Relaxed surfaces of HfNb2O6 (P42/mnm)

Miller indices refer to the conventional cell with roughly a = 4.9 Å, c = 9.2 Å. A slab's termination, or an adsorbate's site, needn't be the most stable one. Unless it was free, the lattice is the bulk crystal's, which may come from another functional.

A (110) slab (6 Hf, 12 Nb and 36 O atoms), relaxed in RPBE:
54
Lattice="7.0391 0 0 0 9.1401 0 0 0 25.0141" pbc="T T F"
O 0 0 7.71
O 0 2.961 7.672
O 0 6.179 7.672
O 2.13 4.57 8.654
O 4.909 4.57 8.654
O 2.164 1.598 8.798
O 4.875 1.598 8.798
O 2.164 7.542 8.798
O 4.875 7.542 8.798
Nb 0 1.536 8.856
Hf 0 4.57 8.897
Nb 0 7.604 8.856
Hf 3.52 0 8.968
Nb 3.52 3.175 9.205
Nb 3.52 5.965 9.205
O 0 0 10.333
O 0 3.046 10.405
O 0 6.094 10.405
O 3.52 0 10.902
O 3.52 2.987 11.073
O 3.52 6.153 11.073
Hf 0 0 12.507
Nb 3.52 1.283 12.507
O 1.436 1.566 12.507
O 5.603 1.566 12.507
Nb 0 3.159 12.507
O 1.51 4.57 12.507
Hf 3.52 4.57 12.507
O 5.529 4.57 12.507
Nb 0 5.981 12.507
O 1.436 7.574 12.507
O 5.603 7.574 12.507
Nb 3.52 7.857 12.507
O 3.52 2.987 13.941
O 3.52 6.153 13.941
O 3.52 0 14.112
O 0 3.046 14.61
O 0 6.094 14.61
O 0 0 14.681
Nb 3.52 3.175 15.809
Nb 3.52 5.965 15.809
Hf 3.52 0 16.046
Hf 0 4.57 16.117
Nb 0 1.536 16.158
O 2.164 1.598 16.216
O 4.875 1.598 16.216
O 2.164 7.542 16.216
O 4.875 7.542 16.216
Nb 0 7.604 16.158
O 2.13 4.57 16.36
O 4.909 4.57 16.36
O 0 0 17.304
O 0 2.961 17.342
O 0 6.179 17.342

A (110) slab with H added as an adsorbate (1 H, 6 Hf, 12 Nb and 36 O atoms), relaxed in RPBE with the first 36 atoms held:
55
Lattice="7.0391 0 0 0 9.1401 0 0 0 25.0141" pbc="T T F"
O 0 2.961 6.422
O 0 6.179 6.422
O 0 0 6.46
O 2.13 4.57 7.404
O 4.909 4.57 7.404
O 2.164 1.598 7.548
O 4.875 1.598 7.548
O 2.164 7.542 7.548
O 4.875 7.542 7.548
Nb 0 1.536 7.606
Hf 0 4.57 7.647
Nb 0 7.604 7.606
Hf 3.52 0 7.718
Nb 3.52 3.175 7.955
Nb 3.52 5.965 7.955
O 0 0 9.083
O 0 3.046 9.155
O 0 6.094 9.155
O 3.52 0 9.652
O 3.52 2.987 9.823
O 3.52 6.153 9.823
Hf 0 0 11.257
Nb 3.52 1.283 11.257
O 1.436 1.566 11.257
O 5.603 1.566 11.257
Nb 0 3.159 11.257
O 1.51 4.57 11.257
Hf 3.52 4.57 11.257
O 5.529 4.57 11.257
Nb 0 5.981 11.257
O 1.436 7.574 11.257
O 5.603 7.574 11.257
Nb 3.52 7.857 11.257
O 3.52 2.987 12.691
O 3.52 6.153 12.691
O 3.52 0 12.862
O 0 3.052 13.349
O 0 6.088 13.349
O 0.003 0 13.398
Nb 3.521 3.16 14.555
Nb 3.521 5.98 14.555
Nb 0.008 1.536 14.875
O 2.143 1.618 14.878
O 4.9 1.617 14.881
Hf 0 4.57 14.883
O 2.143 7.523 14.878
O 4.9 7.523 14.881
Nb 0.008 7.605 14.875
Hf 3.528 0 15.075
O 2.135 4.57 15.108
O 4.906 4.57 15.111
O 0.005 0 16.012
O 0.003 2.942 16.072
O 0.003 6.198 16.072
H 3.506 0 16.958

A (110) slab with H added as an adsorbate (1 H, 6 Hf, 12 Nb and 36 O atoms), relaxed in RPBE with the first 36 atoms held:
55
Lattice="7.0391 0 0 0 9.1401 0 0 0 25.0141" pbc="T T F"
O 0 2.961 6.422
O 0 6.179 6.422
O 0 0 6.46
O 2.13 4.57 7.404
O 4.909 4.57 7.404
O 2.164 1.598 7.548
O 4.875 1.598 7.548
O 2.164 7.542 7.548
O 4.875 7.542 7.548
Nb 0 1.536 7.606
Hf 0 4.57 7.647
Nb 0 7.604 7.606
Hf 3.52 0 7.718
Nb 3.52 3.175 7.955
Nb 3.52 5.965 7.955
O 0 0 9.083
O 0 3.046 9.155
O 0 6.094 9.155
O 3.52 0 9.652
O 3.52 2.987 9.823
O 3.52 6.153 9.823
Hf 0 0 11.257
Nb 3.52 1.283 11.257
O 1.436 1.566 11.257
O 5.603 1.566 11.257
Nb 0 3.159 11.257
O 1.51 4.57 11.257
Hf 3.52 4.57 11.257
O 5.529 4.57 11.257
Nb 0 5.981 11.257
O 1.436 7.574 11.257
O 5.603 7.574 11.257
Nb 3.52 7.857 11.257
O 3.52 2.987 12.691
O 3.52 6.153 12.691
O 3.52 0 12.862
O 0 3.091 13.334
O 0 6.14 13.347
O 0 9.116 13.386
Nb 3.52 6.063 14.562
Nb 3.52 3.319 14.671
Hf 3.52 0.138 14.795
Nb 0 1.594 14.841
O 2.061 1.587 14.77
O 4.978 1.587 14.77
Hf 0 4.631 14.867
Nb 0 7.669 14.894
O 2.159 7.622 14.962
O 4.88 7.622 14.962
O 2.097 4.691 15.086
O 4.942 4.691 15.086
O 0 0.054 16.021
O 0 2.988 16.048
O 0 6.249 16.079
H 3.52 2.798 16.424
